Relaxed structures: Pnma SrCaSi(100) on Pna21 BeSiN2(010)

1 cell of SrCaSi(100) on 2 of BeSiN2(010), with [010] along [100]; the film is strained by +2.6% and +1.2% in the plane and −1.2% along its normal. The learned potential PET-MAD placed the film on the substrate, for up to three pairs of terminations. DFT then relaxed up to 6 Å on each side of the interface, with the rest of the substrate held and the rest of the film rigid, and the same atoms of each slab alone.

The interface (24 Be, 12 Ca, 48 N, 36 Si and 12 Sr atoms), relaxed in r2SCAN+rVV10:
132
Lattice="0 4.9695 0 -9.3444 0 0 0 0 53.76" pbc="T T F"
N -8.76 2.895 7.016
N -4.087 2.895 7.016
N -6.373 4.52 7.082
N -1.701 4.52 7.082
Si -7.159 3.055 7.244
Si -2.487 3.055 7.244
Be -4.768 4.339 7.237
Be -0.096 4.339 7.237
Si -7.004 0.424 8.427
Si -2.332 0.424 8.427
Be -9.341 2.042 8.355
N -6.425 2.042 8.404
Be -4.668 2.042 8.355
N -1.753 2.042 8.404
N -8.75 0.374 8.456
N -4.078 0.374 8.456
N -8.775 2.905 9.908
Be -7.014 2.905 9.929
N -4.103 2.905 9.908
Be -2.342 2.905 9.929
Si -9.341 4.543 9.898
Si -4.669 4.543 9.898
N -6.42 4.585 9.873
N -1.748 4.585 9.873
N -8.78 0.425 11.301
Be -7.007 0.41 11.313
N -4.108 0.425 11.301
Be -2.335 0.41 11.313
Si -9.342 2.063 11.314
N -6.418 2.091 11.332
Si -4.669 2.063 11.314
N -1.746 2.091 11.332
N -8.754 2.878 12.732
Si -7.006 2.907 12.75
N -4.082 2.878 12.732
Si -2.333 2.907 12.75
N -6.444 4.547 12.767
N -1.772 4.547 12.767
Be -9.343 4.559 12.751
Be -4.671 4.559 12.751
N -8.754 0.394 14.201
Si -7.006 0.422 14.184
N -4.082 0.394 14.201
Si -2.333 0.422 14.184
Be -9.343 2.075 14.183
N -6.444 2.062 14.166
Be -4.671 2.075 14.183
N -1.772 2.062 14.166
N -8.78 2.907 15.637
Be -7.007 2.895 15.62
N -4.108 2.907 15.637
Be -2.335 2.895 15.62
Si -9.342 4.548 15.619
Si -4.669 4.548 15.619
N -6.418 4.576 15.602
N -1.746 4.576 15.602
N -8.78 0.422 17.035
N -4.108 0.422 17.035
Be -7.007 0.41 17.052
Be -2.335 0.41 17.052
Si -9.342 2.063 17.053
N -6.418 2.091 17.07
Si -4.669 2.063 17.053
N -1.746 2.091 17.07
N -8.759 2.887 18.482
Si -7.013 2.907 18.479
N -4.083 2.868 18.483
Si -2.334 2.908 18.488
N -6.44 4.543 18.485
Be -4.665 4.547 18.479
N -1.764 4.547 18.494
Be -9.343 4.564 18.497
N -8.758 0.415 19.944
Si -7.011 0.426 19.872
N -4.079 0.358 19.919
Si -2.326 0.429 19.89
N -6.45 2.067 19.889
N -1.773 2.076 19.905
Be -4.674 2.043 19.959
Be -0.004 2.106 19.974
Si -4.645 4.486 21.343
N -6.417 4.6 21.33
N -1.745 4.624 21.35
Be -7.031 2.93 21.369
Be -2.329 2.916 21.405
Si -9.336 4.629 21.431
N -4.101 2.85 21.461
N -8.79 2.993 21.494
Be -7.199 0.827 22.291
Be -2.448 0.745 22.417
N -4.027 0.324 22.724
N -6.411 2.087 22.725
N -8.711 0.575 22.75
N -1.785 2.129 22.822
Si -4.731 1.898 22.922
Si -0.082 2.156 22.977
Sr -6.508 4.059 24.122
Ca -2.711 3.723 24.312
Si -4.643 1.821 25.445
Si -9.307 3.498 25.494
Ca -7.635 1.325 26.194
Sr -1.905 1.333 27.09
Sr -5.162 3.932 27.671
Ca -8.877 3.748 28.486
Si -7.145 1.316 29.274
Si -2.47 3.801 29.494
Ca -4.13 1.334 30.195
Sr -0.456 1.328 31.215
Sr -6.444 3.818 31.542
Ca -2.77 3.812 32.557
Si -4.422 1.349 33.255
Si -9.096 3.83 33.483
Ca -7.441 1.325 34.18
Sr -1.769 1.332 35.196
Sr -5.129 3.815 35.524
Ca -8.802 3.817 36.545
Si -7.145 1.316 37.244
Si -2.47 3.801 37.464
Ca -4.13 1.334 38.165
Sr -0.456 1.328 39.184
Sr -6.444 3.818 39.511
Ca -2.77 3.812 40.527
Si -4.422 1.349 41.225
Si -9.096 3.83 41.452
Ca -7.436 1.343 42.093
Sr -1.74 1.339 43.161
Sr -5.118 3.829 43.523
Ca -8.643 3.827 44.483
Si -7.137 1.343 45.081
Si -2.378 3.826 45.595
Ca -4.352 1.341 46.172
Sr -0.553 1.342 46.843

The strained slab of Pnma SrCaSi(100) alone (12 Ca, 12 Si and 12 Sr atoms), relaxed in r2SCAN+rVV10:
36
Lattice="0 4.9695 0 -9.3444 0 0 0 0 36" pbc="T T F"
Sr -6.346 3.847 6.496
Ca -2.55 3.845 7.13
Si -4.538 1.361 7.754
Si -9.12 3.847 8.267
Ca -7.615 1.362 8.846
Sr -1.808 1.36 9.8
Sr -5.181 3.85 10.202
Ca -8.843 3.846 11.242
Si -7.162 1.359 11.913
Si -2.486 3.843 12.133
Ca -4.146 1.377 12.834
Sr -0.473 1.371 13.854
Sr -6.46 3.861 14.181
Ca -2.786 3.855 15.196
Si -4.439 1.391 15.894
Si -9.112 3.873 16.122
Ca -7.458 1.367 16.819
Sr -1.786 1.375 17.834
Sr -5.145 3.857 18.162
Ca -8.818 3.859 19.183
Si -7.162 1.359 19.882
Si -2.486 3.843 20.102
Ca -4.146 1.377 20.803
Sr -0.473 1.371 21.823
Sr -6.46 3.861 22.15
Ca -2.786 3.855 23.165
Si -4.439 1.391 23.863
Si -9.112 3.873 24.091
Ca -7.452 1.386 24.732
Sr -1.756 1.382 25.8
Sr -5.135 3.871 26.161
Ca -8.659 3.869 27.122
Si -7.153 1.385 27.72
Si -2.395 3.868 28.234
Ca -4.368 1.383 28.81
Sr -0.57 1.385 29.482

The interface (24 Be, 12 Ca, 48 N, 36 Si and 12 Sr atoms), relaxed in r2SCAN+rVV10:
132
Lattice="0 4.9695 0 -9.3444 0 0 0 0 53.76" pbc="T T F"
N -6.356 2.101 7.033
N -1.684 2.101 7.033
N -8.725 0.455 7.097
N -4.053 0.455 7.097
Be -4.794 1.942 7.241
Be -0.122 1.942 7.241
Si -7.089 0.672 7.286
Si -2.417 0.672 7.286
Be -6.993 2.931 8.387
Be -2.321 2.931 8.387
Si -9.334 4.538 8.44
Si -4.662 4.538 8.44
N -6.409 4.565 8.429
N -1.736 4.565 8.429
N -8.773 2.904 8.478
N -4.101 2.904 8.478
N -8.784 0.411 9.887
Be -7.01 0.413 9.946
N -4.112 0.411 9.887
Be -2.338 0.413 9.946
Si -9.341 2.058 9.912
N -6.414 2.089 9.925
Si -4.669 2.058 9.912
N -1.741 2.089 9.925
N -8.751 2.878 11.319
Si -7.006 2.907 11.333
N -4.079 2.878 11.319
Si -2.333 2.907 11.333
Be -9.343 4.559 11.334
Be -4.671 4.559 11.334
N -6.444 4.547 11.351
N -1.772 4.547 11.351
N -6.444 2.062 12.75
N -1.772 2.062 12.75
N -8.754 0.394 12.785
Si -7.006 0.422 12.767
N -4.082 0.394 12.785
Si -2.333 0.422 12.767
Be -9.343 2.075 12.766
Be -4.671 2.075 12.766
N -8.78 2.907 14.22
Be -7.007 2.895 14.204
N -4.108 2.907 14.22
Be -2.335 2.895 14.204
Si -9.342 4.548 14.203
Si -4.669 4.548 14.203
N -6.418 4.576 14.185
N -1.746 4.576 14.185
N -8.78 0.422 15.619
Be -7.007 0.41 15.636
N -4.108 0.422 15.619
Be -2.335 0.41 15.636
Si -9.342 2.063 15.637
Si -4.669 2.063 15.637
N -6.418 2.091 15.654
N -1.746 2.091 15.654
N -8.754 2.878 17.055
Si -7.006 2.907 17.072
N -4.082 2.878 17.055
Si -2.333 2.907 17.072
N -6.444 4.547 17.09
N -1.772 4.547 17.09
Be -9.343 4.559 17.073
Be -4.671 4.559 17.073
N -8.753 0.399 18.511
Si -7.002 0.434 18.5
N -4.08 0.394 18.511
Si -2.33 0.415 18.517
N -6.445 2.075 18.499
Be -4.671 2.072 18.5
N -1.776 2.057 18.5
Be -0.009 2.074 18.492
N -8.8 2.893 19.932
N -4.113 2.892 19.948
Si -4.668 4.538 19.909
Si -0.004 4.538 19.902
N -6.417 4.603 19.918
N -1.746 4.553 19.929
Be -7.014 2.923 19.977
Be -2.345 2.876 19.993
N -4.1 0.401 21.35
N -8.79 0.414 21.361
Be -6.966 0.494 21.397
Si -4.676 2.053 21.375
Si -0.036 2.054 21.355
Be -2.329 0.352 21.513
N -1.773 2.014 21.5
N -6.419 2.169 21.464
Be -0.255 4.277 22.388
Be -4.811 4.35 22.461
N -8.729 2.944 22.689
N -4.123 2.873 22.782
N -6.355 4.739 22.784
Si -7.003 3.167 22.899
N -1.721 4.429 22.877
Si -2.38 2.851 23.003
Sr -8.495 0.931 24.164
Ca -5.07 1.279 24.448
Si -2.305 1.508 25.399
Si -6.984 3.24 25.459
Ca -0.819 3.776 25.777
Sr -4.276 3.69 27.16
Sr -7.644 1.147 27.688
Ca -1.888 1.303 28.379
Si -0.2 3.727 29.215
Si -4.869 1.242 29.435
Ca -6.529 3.745 30.136
Sr -2.855 3.739 31.156
Sr -8.843 1.26 31.483
Ca -5.169 1.254 32.498
Si -6.821 3.759 33.196
Si -2.15 1.272 33.424
Ca -0.496 3.736 34.121
Sr -4.168 3.743 35.137
Sr -7.527 1.256 35.465
Ca -1.856 1.258 36.486
Si -0.2 3.727 37.185
Si -4.869 1.242 37.405
Ca -6.529 3.745 38.106
Sr -2.855 3.739 39.125
Sr -8.843 1.26 39.452
Ca -5.169 1.254 40.468
Si -6.821 3.759 41.166
Si -2.15 1.272 41.393
Ca -0.49 3.754 42.034
Sr -4.139 3.75 43.102
Sr -7.517 1.27 43.464
Ca -1.697 1.268 44.424
Si -0.191 3.753 45.022
Si -4.777 1.267 45.536
Ca -6.751 3.752 46.113
Sr -2.952 3.753 46.784
